Relaxed structures: InAs/In0.5Al0.1875Ga0.3125As0.8125Sb0.1875 on InAs(001)

Each layer is strained to the substrate's lattice, and an alloy is one quasirandom cell.

Bulk In0.5Al0.1875Ga0.3125As0.8125Sb0.1875, strained in its (001) plane (3 Al, 13 As, 5 Ga, 8 In and 3 Sb atoms), relaxed in r2SCAN+rVV10:
32
Lattice="8.6069 0 0 0 8.6069 0 0 0 11.6246" pbc="T T T"
In 4.346 8.563 0.566
In 8.567 8.582 0.603
Al 0.01 4.346 0.689
In 4.281 4.356 0.682
As 6.55 4.324 2.035
As 6.437 8.593 2.145
As 2.046 4.431 2.156
Sb 2.173 8.5 2.28
In 6.406 2.205 3.574
In 6.479 6.402 3.647
In 2.198 2.289 3.696
Ga 2.119 6.329 3.756
As 4.225 6.316 5.086
As 4.341 2.291 5.204
As 0.067 6.399 5.19
Sb 8.562 2.147 5.314
In 4.351 8.568 6.518
Ga 4.298 4.351 6.597
Ga 8.55 8.443 6.606
Al 0.013 4.42 6.687
As 6.445 4.43 7.912
As 2.167 4.322 8.011
As 6.538 8.474 8.026
Sb 2.066 8.598 8.128
In 6.497 2.203 9.371
Ga 6.473 6.394 9.393
Al 2.128 2.3 9.486
Ga 2.142 6.332 9.471
As 4.331 6.418 10.685
As 4.231 2.191 10.784
As 8.586 6.323 10.797
As 0.088 2.3 10.901

A superlattice of the two layers (4 Al, 43 As, 6 Ga, 38 In and 5 Sb atoms), relaxed in r2SCAN:
96
Lattice="8.6069 0 0 0 8.6069 0 0 0 35.7013" pbc="T T T"
In 4.282 8.578 0.713
In 4.315 4.329 0.792
In 8.601 4.41 0.892
In 0.027 8.479 0.855
As 2.181 4.322 2.34
As 2.192 8.58 2.327
As 6.421 8.56 2.281
As 6.43 4.342 2.353
In 2.156 2.146 3.819
In 6.452 2.131 3.787
In 2.184 6.454 3.869
In 6.423 6.471 3.876
As 4.312 2.146 5.329
As 8.599 2.146 5.319
As 0.001 6.459 5.343
As 4.302 6.457 5.406
In 8.604 4.297 6.847
In -0.001 0.005 6.852
In 4.304 0.019 6.873
In 4.307 4.282 6.87
As 2.147 0.006 8.368
As 6.46 0.004 8.371
As 2.148 4.298 8.372
As 6.459 4.299 8.376
In 2.153 2.147 9.884
In 6.454 2.148 9.886
In 2.154 6.461 9.879
In 6.452 6.459 9.882
As 0.001 2.144 11.383
As 4.302 2.138 11.4
As 0.001 6.465 11.389
As 4.303 6.472 11.405
In 4.308 0.006 12.948
In 8.601 0.007 12.906
In 0.008 4.299 12.875
In 4.296 4.301 12.89
As 2.128 0.011 14.438
As 2.144 4.298 14.399
As 6.463 4.289 14.37
As 6.477 0.018 14.459
In 2.126 2.17 15.944
In 2.113 6.443 15.914
In 6.492 6.416 15.892
In 6.481 2.197 15.956
As 4.312 6.438 17.337
As 4.297 2.173 17.427
As 0.008 2.269 17.522
As 8.596 6.354 17.478
In 4.365 8.569 18.84
Al 0.012 4.333 18.912
In 4.266 4.349 18.913
In 8.543 8.6 18.894
As 6.546 4.326 20.253
As 2.038 4.414 20.383
As 6.43 8.586 20.432
Sb 2.175 8.506 20.522
In 6.405 2.219 21.807
In 2.197 2.29 21.933
In 6.478 6.383 21.887
Ga 2.116 6.321 21.972
As 4.217 6.308 23.305
As 4.34 2.291 23.427
As 0.071 6.392 23.407
Sb 8.561 2.149 23.537
In 4.347 8.564 24.727
Ga 4.294 4.347 24.807
Ga 8.551 8.44 24.81
Al 0.014 4.419 24.898
As 6.445 4.427 26.103
As 2.164 4.32 26.207
As 6.54 8.472 26.221
Sb 2.061 8.598 26.333
In 6.5 2.204 27.557
Ga 6.476 6.388 27.574
Al 2.125 2.306 27.676
Ga 2.138 6.324 27.66
As 4.334 6.413 28.85
As 4.233 2.198 28.955
As 8.582 6.311 28.976
As 0.086 2.312 29.084
In 4.339 8.561 30.336
In 8.569 8.581 30.372
Al 0.004 4.35 30.508
In 4.297 4.361 30.472
As 6.541 4.327 31.861
As 2.069 4.446 31.939
As 6.437 8.591 31.887
Sb 2.168 8.498 32.035
In 6.391 2.165 33.348
In 2.22 2.287 33.437
In 6.468 6.445 33.431
Ga 2.135 6.347 33.533
As 0.075 6.425 34.921
As 4.226 6.412 34.881
As 4.33 2.186 34.968
Sb 8.583 2.158 35.022
